Relaxed structures: CdHgZn2P2Br2

In CdHgZn2P2Br2, a fraction x of the Br atoms was replaced by Cl. Every composition used one cell of 16 atoms with 4 of these sites, and the atoms and the lattice relaxed.

CdHgZn2P2Br2 (Pmm2), relaxed in PBEsol (GPAW):
{"group": "Pmm2", "cell": {"a": 4.081, "b": 8.714, "c": 5.809}, "sites": [["Br", "1c", 0.5, 0, 0.1489], ["Br", "1d", 0.5, 0.5, 0.1434], ["Cd", "1a", 0, 0, 0.4709], ["Hg", "1b", 0, 0.5, 0.5557], ["P", "2g", 0, 0.2392, 0.6987], ["Zn", "2h", 0.5, 0.2602, 0.8781]]}

CdHgZn2P2Cl2 (Pmm2), relaxed in PBEsol (GPAW):
{"group": "Pmm2", "cell": {"a": 4.08, "b": 8.686, "c": 5.474}, "sites": [["Cd", "1a", 0, 0, 0.4562], ["Cl", "1c", 0.5, 0, 0.1489], ["Cl", "1d", 0.5, 0.5, 0.1367], ["Hg", "1b", 0, 0.5, 0.5533], ["P", "2g", 0, 0.2383, 0.701], ["Zn", "2h", 0.5, 0.2632, 0.8877]]}
